Relaxed structures: P63mc BeO(0001)A on R-3c LaAlO3(10-11)

8 cells of BeO(0001)A on 2 of LaAlO3(10-11), with [11-20] along [1-210]; the film is strained by −0.5% and −0.8% in the plane and +0.3% along its normal. The learned potential PET-MAD placed the film on the substrate, for up to three pairs of terminations. DFT then relaxed up to 6 Å on each side of the interface, with the rest of the substrate held and the rest of the film rigid, and the same atoms of each slab alone.

The strained slab of P63mc BeO(0001)A alone (72 Be and 72 O atoms), relaxed in r2SCAN+rVV10:
144
Lattice="-2.6799 4.6299 0 -7.9989 -4.6299 0 0 0 32" pbc="T T F"
Be -5.288 -1.573 6.835
Be -9.262 0.805 6.835
Be -6.665 0.805 6.835
Be -3.923 0.805 6.835
Be -1.326 0.805 6.835
Be -2.629 3.057 6.835
O -6.58 -2.329 7.04
O -10.633 0.012 6.998
O -5.294 0.012 6.998
O -7.964 0.062 7.039
O -2.624 0.062 7.039
O -6.676 2.302 7.039
O -3.92 2.301 7.04
O -1.336 2.302 7.039
Be -9.261 -2.284 8.639
Be -6.654 -2.284 8.64
Be -7.963 -0.023 8.64
Be -2.623 -0.023 8.64
Be -6.602 2.346 8.639
Be -3.994 2.346 8.64
Be -10.633 0.013 8.75
Be -5.293 0.013 8.75
O -7.958 -1.53 9.239
O -5.289 -1.523 9.222
O -9.304 0.782 9.222
O -6.623 0.782 9.222
O -3.965 0.782 9.222
O -1.284 0.782 9.222
O -5.299 3.1 9.239
O -2.629 3.106 9.222
Be -7.959 -1.531 10.866
Be -5.289 -1.531 10.866
Be -9.299 0.784 10.866
Be -6.629 0.784 10.866
Be -3.959 0.784 10.866
Be -1.29 0.784 10.866
Be -5.299 3.099 10.866
Be -2.63 3.099 10.866
O -9.293 -2.302 11.405
O -6.623 -2.302 11.405
O -10.633 0.012 11.405
O -7.963 0.012 11.405
O -5.293 0.012 11.405
O -2.624 0.013 11.405
O -6.633 2.327 11.405
O -3.964 2.327 11.405
Be -9.293 -2.3 13.057
Be -6.624 -2.3 13.057
Be -10.633 0.015 13.057
Be -7.963 0.015 13.057
Be -5.294 0.014 13.057
Be -2.624 0.014 13.057
Be -6.634 2.329 13.057
Be -3.964 2.329 13.057
O -7.959 -1.529 13.595
O -5.29 -1.529 13.595
O -9.299 0.786 13.595
O -6.63 0.786 13.595
O -3.96 0.786 13.595
O -1.29 0.786 13.595
O -5.3 3.101 13.595
O -2.63 3.101 13.595
Be -7.959 -1.531 15.245
Be -5.289 -1.531 15.245
Be -9.299 0.784 15.245
Be -6.629 0.784 15.245
Be -3.959 0.784 15.245
Be -1.29 0.784 15.245
Be -5.299 3.099 15.245
Be -2.63 3.099 15.245
O -9.293 -2.302 15.784
O -6.623 -2.302 15.784
O -10.633 0.012 15.784
O -7.963 0.012 15.784
O -5.293 0.012 15.784
O -2.624 0.013 15.784
O -6.633 2.327 15.784
O -3.964 2.327 15.784
Be -9.293 -2.3 17.435
Be -6.624 -2.3 17.435
Be -10.633 0.015 17.435
Be -7.963 0.015 17.435
Be -5.294 0.014 17.435
Be -2.624 0.014 17.435
Be -6.634 2.329 17.435
Be -3.964 2.329 17.435
O -7.959 -1.529 17.973
O -5.29 -1.529 17.973
O -9.299 0.786 17.973
O -6.63 0.786 17.973
O -3.96 0.786 17.973
O -1.29 0.786 17.973
O -5.3 3.101 17.973
O -2.63 3.101 17.973
Be -7.959 -1.531 19.623
Be -5.289 -1.531 19.623
Be -9.299 0.784 19.623
Be -6.629 0.784 19.623
Be -3.959 0.784 19.623
Be -1.29 0.784 19.623
Be -5.299 3.099 19.623
Be -2.63 3.099 19.623
O -9.293 -2.302 20.162
O -6.623 -2.302 20.162
O -10.633 0.012 20.162
O -7.963 0.012 20.162
O -5.293 0.012 20.162
O -2.624 0.013 20.162
O -6.633 2.327 20.162
O -3.964 2.327 20.162
Be -9.293 -2.301 21.778
Be -6.623 -2.311 21.813
Be -10.624 0.02 21.814
Be -7.971 0.02 21.813
Be -5.285 0.02 21.814
Be -2.632 0.02 21.813
Be -6.634 2.329 21.778
Be -3.964 2.32 21.813
O -7.959 -1.528 22.316
O -5.29 -1.528 22.317
O -6.629 0.786 22.317
O -1.29 0.786 22.317
O -5.299 3.101 22.316
O -2.631 3.102 22.317
O -9.299 0.786 22.44
O -3.959 0.786 22.44
Be -8.05 -1.58 23.927
Be -5.202 -1.582 23.927
Be -6.632 0.888 23.929
Be -1.292 0.889 23.929
Be -5.39 3.05 23.927
Be -2.542 3.048 23.927
Be -9.3 0.787 24.194
Be -3.961 0.787 24.194
O -9.294 -2.301 24.428
O -6.635 2.329 24.428
O -6.625 -2.209 24.584
O -7.886 -0.03 24.586
O -5.371 -0.031 24.586
O -2.547 -0.03 24.586
O -3.966 2.421 24.584
O -2.712 4.599 24.586
Be -6.627 -0.757 25.159
Be -3.968 3.873 25.159
